Relaxed structures from a DFT study of these cases:
- Si on Zn's site with added H near the interface of amorphous Al2O3 on amorphous InGaZn4O7
- Si on Zn's site near the interface of amorphous Al2O3 on amorphous InGaZn4O7

They can include metastable forms and reference structures, such as a clean host or a free molecule. Learned potentials proposed many of the starting structures, and made any amorphous part.

A periodic cell (Al52Ga11In11O155SiZn43, charge +3, net moment 1 μB), relaxed in r2SCAN:
273
Lattice="11 0 0 0 11 0 0 0 25.5228" pbc="T T T"
O 2.207 0.312 0.043
Al 3.638 1.352 0.032
Zn 0.554 1.303 0.13
Zn 3.604 4.346 0.059
O 5.546 3.882 0.161
Zn 2.432 6.842 0.162
O 8.58 7.763 0.21
Al 10.69 4.589 0.342
Zn 10.562 7.909 0.42
Zn 5.108 8.665 0.388
Ga 6.667 0.513 0.505
In 7.563 5.844 0.63
O 7.014 9.741 0.61
O 3.221 8.79 0.767
Zn 8.646 2.34 1.375
O 3.036 5.596 1.436
O 6.04 7.216 1.449
O 3.984 1.91 1.69
O 10.437 1.568 1.8
O 7.777 4.012 2.044
O 6.905 1.381 2.123
O 10.852 4.491 2.145
O 0.824 7.63 2.112
In 7.743 8.474 2.147
In 5.743 3.202 2.237
Zn 4.489 6.527 2.371
Zn 1.36 5.757 2.487
Zn 2.347 8.852 2.558
O 8.711 6.649 2.665
Zn 10.675 10.899 2.715
Ga 3.067 0.963 2.987
O 9.526 9.381 3.008
O 1.682 10.687 2.97
Zn 0.351 2.781 3.115
O 4.942 4.886 3.32
Zn 10.44 7.657 3.48
In 8.943 4.815 3.62
O 3.813 7.917 3.606
O 6.965 9.6 3.73
O 4.409 0.002 3.809
Zn 6.351 0.618 3.826
O 2.172 2.415 3.811
O 5.489 2.488 4.405
O 1.99 5.478 4.384
Zn 5.203 9.04 4.396
In 3.473 3.861 4.573
O 10.202 3.367 4.685
Ga 8.687 10.037 4.65
O 10.322 0.185 4.773
Zn 5.78 5.78 4.839
O 1.026 8.451 4.817
Zn 1.155 10.422 4.934
O 9.964 6.367 5.101
Zn 2.666 7.29 5.063
O 7.593 4.999 5.298
O 7.702 0.477 5.413
In 0.422 4.835 5.633
O 6.417 7.379 5.641
Zn 4.316 0.61 5.667
Zn 9.452 1.601 5.88
Ga 8.2 6.892 5.919
O 8.956 8.704 5.938
In 6.48 3.253 6.135
O 4.642 4.668 6.073
O 2.454 0.198 6.163
O 4.983 9.773 6.207
In 10.877 8.083 6.506
O 1.76 3.55 6.646
O 3.354 7.644 6.843
Zn 1.507 1.626 6.922
Zn 6.607 10.753 6.866
O 5.44 1.465 7.092
O 8.302 2.581 7.216
Zn 5.383 8.108 7.213
O 0.645 6.212 7.309
Zn 2.962 9.584 7.318
O 10.736 1.285 7.552
O 8.644 6.821 7.829
O 0.995 9.174 7.82
Zn 4.574 5.074 7.952
O 6.209 4.013 8.175
Zn 2.305 6.874 8.235
O 6.636 9.534 8.383
Zn 9.808 2.657 8.537
Ga 1.895 3.803 8.486
Zn 10.243 5.658 8.488
Zn 4.189 1.206 8.577
Zn 7.178 5.607 8.583
O 5.565 6.729 8.635
Zn 0.152 10.7 8.602
Zn 6.923 2.283 8.702
O 2.488 2.101 8.9
O 3.828 10.314 8.951
O 3.017 5.088 9.119
O 0.185 3.984 9.259
In 8.191 8.59 9.266
O 8.632 4.912 9.717
O 9.535 10.131 9.654
O 5.688 1.38 9.943
O 8.566 2.106 10.043
O 2.566 7.587 9.994
Zn 5.607 10.233 10.059
O 10.542 6.727 10.276
Zn 4.881 7.239 10.308
O 1.134 10.956 10.303
Ga 8.557 0.369 10.748
In 2.8 9.623 10.695
Si 9.111 6.096 10.8
O 7.976 7.212 10.828
In 2.119 1.675 11.005
Ga 1.188 7.169 11.123
O 7.231 10.22 11.176
Ga 8.255 3.511 11.258
Zn 0.387 4.34 11.296
Zn 3.437 5.009 11.332
O 4.726 8.866 11.289
Ga 5.343 2.423 11.419
O 6.492 3.895 11.403
Zn 10.781 10.059 11.446
O 3.644 3.124 11.485
O 3.463 0.299 11.83
O 9.514 4.95 11.921
O 4.87 6.138 11.953
O 1.1 8.761 11.972
O 0.614 2.647 12.077
O 1.645 5.653 12.065
O 9.708 0.472 12.164
Zn 6.427 5.37 12.833
O 9.447 9.027 12.757
O 8.399 2.607 12.911
Zn 4.722 7.846 13.029
Zn 7.566 9.567 12.986
O 5.624 1.565 13.117
Ga 10.158 2.03 13.195
Al 4.097 0.504 13.438
O 7.933 6.222 13.717
Zn 0.03 8.601 13.741
O 2.945 7.52 13.845
Zn 9.594 5.372 13.935
Zn 4.294 3.253 14.149
Al 1.96 6.046 14.082
O 6.333 8.353 14.099
Ga 7.034 2.395 14.164
Zn 1.57 2.678 14.201
O 2.699 4.407 14.217
O 0.163 6.709 14.194
O 3.184 1.658 14.289
O 6.136 4.06 14.341
O 4.213 9.959 14.347
O 0.233 1.212 14.362
O 10.471 3.728 14.364
O 7.169 10.68 14.582
O 1.256 9.639 14.816
Al 7.532 7.335 15.038
Al 2.852 8.89 14.961
Al 5.769 9.799 15.296
Al 0.359 10.994 15.556
O 7.807 1.899 15.757
O 9.071 7.807 15.843
O 1.709 5.963 15.941
O 9.7 10.41 15.921
Al 8.12 0.183 15.967
O 4.286 5.698 16.005
Al 10.726 3.768 16.109
Al 5.859 4.788 16.09
Al 0.101 6.742 16.054
O 4.565 3.251 16.187
Al 2.908 4.449 16.172
O 1.461 3.24 16.251
O 6.737 6.4 16.263
O 10.043 5.407 16.539
O 5.314 0.164 16.567
O 3.177 8.38 16.596
O 6.439 8.923 16.695
O 7.375 4.158 16.977
Al 9.718 8.981 16.985
O 0.878 0.536 17.058
Al 4.82 1.788 17.145
O 0.327 8.212 17.06
O 9.83 2.859 17.248
Al 7.946 2.525 17.546
Al 3.538 6.494 17.459
Al 1.593 1.99 17.552
Al 8.53 5.353 17.566
O 7.743 0.061 17.718
Al 6.42 7.473 17.824
O 3.031 4.742 17.938
Al 1.915 8.65 17.853
O 3.263 1.536 17.951
Al 6.099 10.272 18.003
O 6.157 2.344 18.215
O 5.037 6.539 18.459
O 7.792 6.614 18.57
O 2.416 7.193 18.637
O 9.462 9.447 18.674
O 2.223 10.047 18.837
O 1.076 2.946 18.932
O 8.77 1.924 19.126
Al 10.189 3.08 19.127
O 9.175 4.587 19.101
O 5.954 8.828 19.067
O 5.097 0.155 19.334
Al 8.948 0.163 19.263
Al 3.332 0.348 19.268
Al 2.499 4.186 19.503
Al 5.747 3.107 19.738
O 3.94 3.115 20.111
O 6.465 4.699 20.071
O 1.128 5.298 20.078
Al 5.195 5.93 20.115
O 0.723 8.42 20.128
Al 9.994 8.516 20.07
Al 8.189 5.633 20.17
O 10.675 0.266 20.264
Al 2.009 6.963 20.344
Al 1.181 10.151 20.425
O 9.338 7.002 20.479
Al 5.026 8.654 20.576
O 7.75 10.802 20.559
O 3.565 5.588 20.652
O 2.444 0.434 20.799
Al 6.107 0.357 20.888
O 10.528 3.042 20.966
O 3.294 8.35 20.975
O 5.907 2.082 21.165
O 5.849 7.175 21.205
Al 0.564 4.377 21.439
Al 10.744 1.436 21.681
O 9.524 9.196 21.657
O 5.288 9.991 21.669
Al 4.258 2.64 21.858
O 8.37 5.559 22.04
O 2.178 3.779 22.073
O 1.818 6.646 22.15
Al 9.022 7.31 22.203
Al 8.4 10.486 22.236
O 0.959 10.065 22.361
O 9.233 1.128 22.525
Al 3.285 5.354 22.521
Al 2.355 0.321 22.588
Al 2.954 8.1 22.741
O 3.963 1.157 22.789
O 4.712 4.1 22.82
O 6.833 0.332 22.993
O 1.064 1.609 22.966
O 10.79 4.83 22.985
O 7.632 7.946 23.028
Al 5.965 7.246 23.096
O 4.194 6.864 23.182
Al 8.962 4.585 23.342
O 10.416 7.511 23.309
O 7.559 3.392 23.397
Al 10.615 9.33 23.383
Al 5.073 10.572 23.396
Al 7.897 1.671 23.539
O 3.259 9.859 23.506
Al 0.788 6.372 23.654
Al 1.643 3.268 23.784
O 8.963 9.961 23.912
Al 6.049 4.228 23.986
O 2.307 5.122 24.123
O 5.767 8.888 24.113
O 6.516 5.898 24.221
O 1.904 7.898 24.211
Al 7.715 8.894 24.574
O 3.021 2.734 24.758
Al 2.127 9.572 25.029
O 5.066 0.415 25.1
O 0.399 3.163 25.116
O 9.078 4.747 25.131
O 0.3 9.586 25.104
O 8.027 1.489 25.268
O 0.376 6.149 25.445

A periodic cell (Al52Ga11In11O155SiZn43, charge +4), relaxed in r2SCAN:
273
Lattice="11 0 0 0 11 0 0 0 25.5228" pbc="T T T"
O 2.192 0.324 0.027
Al 3.631 1.361 0.032
Zn 3.582 4.389 0.031
Zn 0.564 1.335 0.16
O 5.537 3.917 0.161
O 8.56 7.753 0.202
Zn 2.31 6.93 0.312
Al 10.683 4.586 0.35
Zn 10.526 7.897 0.395
Zn 5.1 8.658 0.393
Ga 6.655 0.511 0.508
In 7.541 5.829 0.627
O 7.006 9.739 0.611
O 3.217 8.822 0.787
Zn 8.635 2.34 1.379
O 3.023 5.596 1.443
O 6.04 7.211 1.453
O 3.979 1.906 1.691
O 10.431 1.575 1.811
O 7.769 4.017 2.049
O 6.894 1.387 2.122
O 0.875 7.609 2.083
In 7.748 8.471 2.144
In 5.728 3.206 2.23
O 10.85 4.487 2.153
Zn 4.488 6.513 2.37
Zn 1.369 5.718 2.535
Zn 2.364 8.871 2.601
O 8.735 6.659 2.665
Zn 10.686 10.905 2.725
Ga 3.072 0.967 3.001
O 9.541 9.382 3.004
O 1.683 10.698 2.986
Zn 0.35 2.776 3.135
O 4.938 4.878 3.33
Zn 10.467 7.656 3.447
In 8.954 4.817 3.616
O 3.831 7.908 3.615
O 6.979 9.608 3.725
Zn 6.352 0.611 3.821
O 2.175 2.421 3.818
O 4.416 10.99 3.807
O 5.476 2.472 4.415
O 1.994 5.473 4.416
Zn 5.231 9.017 4.407
In 3.474 3.857 4.594
Ga 8.697 10.037 4.648
O 10.206 3.37 4.697
O 10.325 0.189 4.784
Zn 5.776 5.786 4.843
O 1.044 8.448 4.782
Zn 1.16 10.424 4.965
O 9.982 6.373 5.091
Zn 2.682 7.285 5.074
O 7.598 5.012 5.293
O 7.706 0.477 5.413
O 6.418 7.393 5.63
Zn 4.335 0.618 5.661
In 0.421 4.828 5.663
Zn 9.458 1.593 5.898
Ga 8.21 6.9 5.88
O 8.957 8.709 5.938
In 6.483 3.247 6.122
O 4.649 4.675 6.082
O 2.478 0.228 6.155
O 5.001 9.775 6.205
In 10.89 8.072 6.475
O 1.767 3.552 6.68
Zn 1.504 1.622 6.938
O 3.367 7.658 6.853
Zn 6.616 10.753 6.874
O 5.45 1.456 7.103
O 8.304 2.587 7.194
Zn 5.383 8.12 7.231
O 0.659 6.224 7.317
Zn 2.94 9.596 7.324
O 10.733 1.312 7.574
O 0.966 9.282 7.707
O 8.683 6.818 7.792
Zn 4.597 5.08 7.966
O 6.214 3.994 8.158
Zn 2.347 6.851 8.243
O 6.636 9.533 8.397
Zn 9.8 2.69 8.545
Ga 1.908 3.793 8.52
Zn 7.238 5.56 8.471
Zn 10.289 5.686 8.539
Zn 4.176 1.194 8.578
O 5.638 6.714 8.605
Zn 0.133 10.715 8.642
Zn 6.909 2.262 8.69
O 2.47 2.08 8.931
O 3.822 10.305 8.95
O 3.044 5.083 9.137
In 8.254 8.557 9.144
O 0.201 4.008 9.297
O 9.501 10.125 9.614
O 8.63 4.907 9.697
O 5.658 1.385 9.938
O 2.353 7.631 9.949
O 8.53 2.119 10.003
Zn 5.632 10.242 10.086
O 10.425 6.808 10.302
Zn 5.384 7.19 10.406
O 1.104 10.902 10.361
Ga 8.563 0.369 10.71
O 7.819 7.181 10.732
In 2.825 9.559 10.687
Si 9.016 6.109 10.797
In 2.115 1.649 11.032
Ga 8.239 3.494 11.248
Ga 1.081 7.213 11.158
O 4.773 8.804 11.237
O 7.208 10.321 11.248
Zn 0.381 4.36 11.323
Zn 3.437 5.063 11.264
Ga 5.32 2.429 11.409
O 6.482 3.889 11.404
O 3.629 3.149 11.502
Zn 10.776 10.051 11.583
O 3.475 0.26 11.813
O 9.47 4.966 11.911
O 9.801 0.608 12.017
O 4.905 6.123 11.972
O 0.679 2.691 12.139
O 1.628 5.692 12.07
O 1.149 8.785 12.061
O 9.514 8.966 12.677
O 8.388 2.6 12.91
Zn 6.419 5.311 12.873
Zn 4.736 7.858 13.015
Zn 7.707 9.566 12.988
O 5.593 1.575 13.121
Ga 10.161 2.053 13.181
Al 4.088 0.488 13.427
O 7.916 6.194 13.726
Zn 10.967 8.585 13.808
Zn 9.602 5.392 13.923
O 2.98 7.508 13.861
Zn 4.282 3.225 14.12
Al 1.975 6.045 14.061
O 6.356 8.374 14.077
Ga 7.032 2.344 14.159
Zn 1.562 2.676 14.167
O 2.701 4.404 14.226
O 0.185 6.679 14.239
O 3.157 1.633 14.275
O 4.217 9.95 14.344
O 0.198 1.207 14.373
O 10.453 3.732 14.361
O 6.133 4.016 14.368
O 7.194 10.704 14.568
O 1.255 9.623 14.863
Al 7.515 7.334 15.016
Al 2.858 8.886 14.965
Al 5.795 9.805 15.262
Al 0.352 10.987 15.561
O 7.817 1.901 15.766
O 9.03 7.793 15.851
O 9.701 10.389 15.933
Al 8.13 0.184 15.971
O 4.301 5.672 16.027
O 1.775 5.975 15.967
Al 10.718 3.746 16.098
Al 5.871 4.761 16.091
Al 0.159 6.708 16.085
O 1.452 3.234 16.247
O 4.532 3.241 16.184
Al 2.905 4.426 16.155
O 6.66 6.417 16.227
O 5.319 0.171 16.55
O 10.089 5.393 16.569
O 3.173 8.362 16.605
O 6.434 8.932 16.681
O 7.398 4.181 16.98
Al 9.697 8.953 16.988
O 0.839 0.559 17.077
Al 4.811 1.779 17.137
O 0.311 8.19 17.073
O 9.826 2.864 17.263
Al 3.509 6.514 17.432
Al 7.941 2.521 17.541
Al 1.592 2.006 17.562
Al 8.59 5.33 17.594
O 7.738 0.068 17.721
Al 6.4 7.475 17.803
O 3.255 1.528 17.945
O 3.017 4.741 17.933
Al 1.897 8.643 17.854
Al 6.095 10.271 17.985
O 6.151 2.364 18.196
O 5.015 6.54 18.448
O 7.789 6.607 18.524
O 2.398 7.186 18.638
O 9.452 9.447 18.671
O 2.2 10.057 18.814
O 1.081 2.961 18.942
O 8.757 1.927 19.129
Al 10.185 3.073 19.141
O 9.185 4.59 19.134
O 5.942 8.826 19.052
O 5.098 0.159 19.322
Al 8.938 0.162 19.261
Al 3.331 0.343 19.264
Al 2.509 4.195 19.534
Al 5.754 3.107 19.734
O 3.95 3.116 20.1
O 6.462 4.707 20.063
O 1.117 5.307 20.084
Al 5.184 5.934 20.102
O 0.711 8.423 20.123
Al 9.98 8.526 20.069
Al 8.166 5.629 20.179
O 10.667 0.268 20.262
Al 1.995 6.974 20.346
Al 1.168 10.155 20.426
O 9.281 7.026 20.463
O 3.556 5.58 20.64
Al 5.023 8.653 20.568
O 7.748 10.794 20.562
O 2.445 0.423 20.791
Al 6.107 0.353 20.884
O 10.522 3.032 20.968
O 3.288 8.351 20.966
O 5.911 2.08 21.158
O 5.849 7.173 21.19
Al 0.553 4.37 21.438
Al 10.738 1.43 21.689
O 9.531 9.199 21.664
O 5.281 9.99 21.662
Al 4.262 2.637 21.853
O 2.178 3.774 22.044
O 8.38 5.558 22.041
O 1.818 6.654 22.147
Al 9.019 7.309 22.204
Al 8.396 10.481 22.242
O 0.958 10.065 22.355
O 9.228 1.123 22.531
Al 3.279 5.349 22.514
Al 2.353 0.323 22.584
Al 2.954 8.1 22.744
O 3.963 1.154 22.778
O 4.709 4.101 22.809
O 6.829 0.325 22.994
O 1.066 1.613 22.956
O 10.79 4.819 22.985
O 7.627 7.96 23.016
Al 5.965 7.249 23.086
O 4.197 6.859 23.152
Al 8.963 4.579 23.348
O 10.424 7.498 23.299
O 7.553 3.391 23.394
Al 10.615 9.32 23.369
Al 5.069 10.572 23.395
Al 7.891 1.669 23.543
O 3.255 9.858 23.503
Al 0.806 6.36 23.662
Al 1.643 3.272 23.775
O 8.966 9.952 23.918
Al 6.043 4.231 23.979
O 2.288 5.108 24.099
O 5.758 8.883 24.113
O 6.519 5.901 24.2
O 1.925 7.879 24.23
Al 7.702 8.896 24.574
O 3.027 2.744 24.75
Al 2.135 9.58 25.029
O 5.057 0.418 25.096
O 0.401 3.171 25.116
O 9.071 4.741 25.136
O 0.306 9.548 25.09
O 8.017 1.488 25.271
O 0.359 6.147 25.442

A periodic cell (Al52Ga11In11O155SiZn43), relaxed in r2SCAN:
273
Lattice="11 0 0 0 11 0 0 0 25.5228" pbc="T T T"
Al 3.609 1.347 0.031
Zn 3.54 4.375 0.047
Zn 0.541 1.315 0.226
O 5.487 3.864 0.162
O 8.554 7.756 0.183
Al 10.668 4.563 0.345
Zn 2.232 6.965 0.399
Zn 10.505 7.883 0.439
Zn 5.077 8.63 0.406
Ga 6.626 0.492 0.515
O 6.996 9.723 0.608
In 7.551 5.807 0.678
O 3.192 8.839 0.797
Zn 8.611 2.291 1.43
O 2.992 5.584 1.444
O 6.005 7.197 1.44
O 3.943 1.873 1.685
O 10.409 1.528 1.843
O 6.856 1.361 2.123
O 7.727 3.959 2.055
O 10.847 4.454 2.134
O 0.879 7.584 2.07
In 7.75 8.438 2.156
In 5.669 3.175 2.28
Zn 4.472 6.482 2.392
O 8.676 6.563 2.54
Zn 1.36 5.665 2.594
Zn 2.357 8.884 2.652
Zn 10.704 10.89 2.85
Ga 3.062 0.954 3.046
O 1.678 10.685 3.039
O 9.544 9.329 3.051
Zn 0.349 2.763 3.167
O 4.891 4.85 3.356
Zn 10.534 7.662 3.513
In 8.953 4.785 3.607
O 3.814 7.887 3.615
O 6.983 9.539 3.732
O 4.444 10.944 3.742
Zn 6.381 0.547 3.814
O 2.176 2.437 3.801
Zn 5.201 9.023 4.411
O 5.392 2.439 4.47
O 1.945 5.47 4.465
O 10.202 3.351 4.703
In 3.425 3.857 4.729
Ga 8.693 9.983 4.712
Zn 5.782 5.778 4.831
O 1.036 8.422 4.792
O 10.326 0.141 4.855
O 9.953 6.383 5.029
Zn 2.669 7.263 5.093
Zn 1.154 10.403 5.176
O 7.594 4.976 5.261
O 7.698 0.452 5.361
Zn 4.418 0.742 5.583
O 6.447 7.383 5.607
In 0.362 4.836 5.778
Zn 9.487 1.637 5.884
Ga 8.215 6.818 5.911
O 2.577 0.396 6.103
O 4.712 4.701 6.124
O 8.938 8.699 6.073
In 6.491 3.261 6.174
O 4.998 9.808 6.197
In 10.913 8.067 6.543
O 1.915 3.659 6.683
O 3.405 7.692 6.836
Zn 6.626 10.8 6.868
Zn 1.585 1.732 6.973
O 5.503 1.479 7.112
O 8.259 2.506 7.162
Zn 5.441 8.12 7.204
Zn 3.08 9.688 7.229
O 0.628 6.27 7.436
O 1.005 9.592 7.391
O 10.784 1.552 7.589
O 8.71 6.677 7.771
Zn 4.739 5.154 7.999
Zn 2.409 6.848 8.212
O 6.257 3.979 8.258
O 6.725 9.592 8.382
Ga 2.029 3.908 8.544
Zn 0.141 10.874 8.521
Zn 4.251 1.235 8.566
Zn 9.722 2.872 8.551
O 5.772 6.757 8.611
Zn 6.994 2.23 8.723
Zn 7.367 5.492 8.734
Zn 10.296 5.708 8.824
In 8.391 8.518 8.838
O 2.617 2.197 8.931
O 3.93 10.337 8.901
O 3.186 5.189 9.173
O 0.454 4.131 9.464
O 8.858 4.459 9.498
O 9.588 10.1 9.604
O 2.344 7.777 9.851
O 5.712 1.371 9.967
Zn 5.704 10.224 10.035
O 8.578 1.979 10.093
O 1.225 0.038 10.188
O 10.452 7.107 10.353
Zn 5.583 7.27 10.418
O 7.83 7.159 10.548
In 2.894 9.66 10.605
Ga 8.561 0.265 10.738
In 2.169 1.766 10.984
Ga 8.374 3.631 11.121
Ga 1.182 7.263 11.112
Zn 3.497 5.119 11.216
O 4.78 8.825 11.236
Zn 10.902 10.064 11.226
O 7.205 10.239 11.295
Ga 5.409 2.462 11.395
O 6.589 3.901 11.415
Zn 0.326 4.462 11.421
Si 9.178 6.953 11.442
O 3.723 3.213 11.585
O 3.487 0.33 11.786
O 9.494 5.352 11.895
O 4.968 6.158 11.943
O 1.137 8.849 12.02
O 0.584 2.658 12.064
O 1.689 5.764 12.09
O 9.701 0.205 12.216
O 9.315 8.19 12.523
Zn 6.457 5.32 12.833
O 8.535 2.718 12.871
Ga 10.162 1.819 13.002
Zn 4.674 7.848 12.975
Zn 7.615 9.423 12.961
O 5.649 1.599 13.131
Al 4.089 0.557 13.4
Zn 10.991 8.567 13.625
O 7.884 6.164 13.806
Zn 9.599 5.399 13.934
O 2.959 7.559 13.87
Zn 4.268 3.272 14.019
Ga 7.113 2.442 14.088
Zn 1.481 2.783 14.145
Al 1.984 6.082 14.082
O 6.276 8.304 14.1
O 3.099 1.703 14.187
O 2.716 4.453 14.244
O 6.14 4.039 14.343
O 0.226 6.747 14.295
O 4.192 10.016 14.318
O 0.106 1.334 14.43
O 10.664 3.938 14.394
O 7.219 10.563 14.572
O 1.184 9.681 14.742
Al 2.803 8.971 14.918
Al 7.471 7.325 15.063
Al 5.745 9.774 15.252
Al 0.339 0.035 15.521
O 7.798 1.872 15.72
Al 8.106 0.16 15.943
O 8.948 7.891 15.86
O 9.707 10.441 15.939
O 4.328 5.682 16.031
O 1.827 6.004 16.031
O 4.548 3.226 16.145
Al 10.772 3.838 16.123
Al 5.875 4.762 16.066
Al 0.214 6.731 16.112
Al 2.968 4.404 16.165
O 1.49 3.256 16.273
O 6.759 6.37 16.324
O 5.322 0.173 16.53
O 10.085 5.476 16.634
O 3.132 8.484 16.56
O 6.286 8.881 16.694
O 7.397 4.146 16.946
O 0.926 0.525 17.019
Al 9.705 8.994 16.969
Al 4.822 1.781 17.111
O 0.314 8.237 17.058
O 9.845 2.895 17.215
Al 3.477 6.456 17.437
Al 1.604 1.99 17.534
Al 7.968 2.531 17.492
Al 8.504 5.386 17.558
O 7.722 10.985 17.694
Al 6.377 7.461 17.84
Al 1.911 8.688 17.828
O 3.273 1.53 17.945
O 3.057 4.703 17.957
Al 6.059 10.244 17.972
O 6.163 2.337 18.185
O 4.975 6.569 18.476
O 7.746 6.604 18.613
O 2.382 7.21 18.611
O 9.467 9.428 18.676
O 1.071 2.921 18.931
O 2.199 10.054 18.855
O 8.784 1.884 19.051
Al 10.18 3.075 19.097
O 9.13 4.563 19.095
O 5.975 8.829 19.091
Al 8.929 0.13 19.238
O 5.08 0.14 19.32
Al 3.317 0.353 19.273
Al 2.494 4.169 19.522
Al 5.732 3.078 19.714
O 3.932 3.075 20.112
O 6.43 4.674 20.055
O 1.105 5.295 20.06
Al 5.168 5.911 20.104
Al 9.987 8.49 20.07
Al 8.164 5.616 20.173
O 0.714 8.413 20.151
O 10.66 0.255 20.266
Al 1.995 6.963 20.332
Al 1.163 10.146 20.439
O 9.349 6.968 20.482
O 3.541 5.556 20.639
Al 5.026 8.623 20.578
O 7.746 10.803 20.552
O 2.436 0.419 20.81
Al 6.096 0.327 20.871
O 10.494 3.036 20.938
O 3.295 8.319 20.976
O 5.91 2.055 21.144
O 5.844 7.141 21.199
Al 0.529 4.375 21.423
O 9.498 9.177 21.645
Al 10.723 1.437 21.67
O 5.283 9.968 21.663
Al 4.27 2.609 21.854
O 2.145 3.766 22.028
O 8.337 5.544 22.036
O 1.809 6.637 22.142
Al 9.015 7.291 22.203
Al 8.393 10.478 22.232
O 0.934 10.06 22.37
O 9.215 1.125 22.524
Al 3.258 5.321 22.513
Al 2.334 0.312 22.602
O 3.958 1.131 22.776
O 4.697 4.073 22.808
Al 2.956 8.056 22.757
O 1.049 1.613 22.926
O 6.822 0.309 22.991
O 10.753 4.814 22.966
O 7.617 7.931 23.02
Al 5.96 7.207 23.101
O 4.194 6.814 23.158
O 10.422 7.49 23.288
O 7.528 3.368 23.399
Al 8.925 4.575 23.351
Al 10.604 9.305 23.394
Al 5.056 10.545 23.395
O 3.245 9.83 23.49
Al 7.881 1.65 23.558
Al 0.805 6.349 23.671
Al 1.62 3.252 23.767
O 8.95 9.944 23.901
Al 6.015 4.206 24.009
O 2.255 5.075 24.085
O 5.741 8.858 24.113
O 6.518 5.867 24.219
O 1.93 7.849 24.241
Al 7.689 8.884 24.574
O 3.009 2.727 24.735
Al 2.111 9.557 25.025
O 5.036 0.4 25.085
O 0.378 3.141 25.105
O 9.056 4.721 25.13
O 0.287 9.527 25.099
O 8 1.463 25.282
O 0.329 6.129 25.431
O 2.165 0.317 25.483
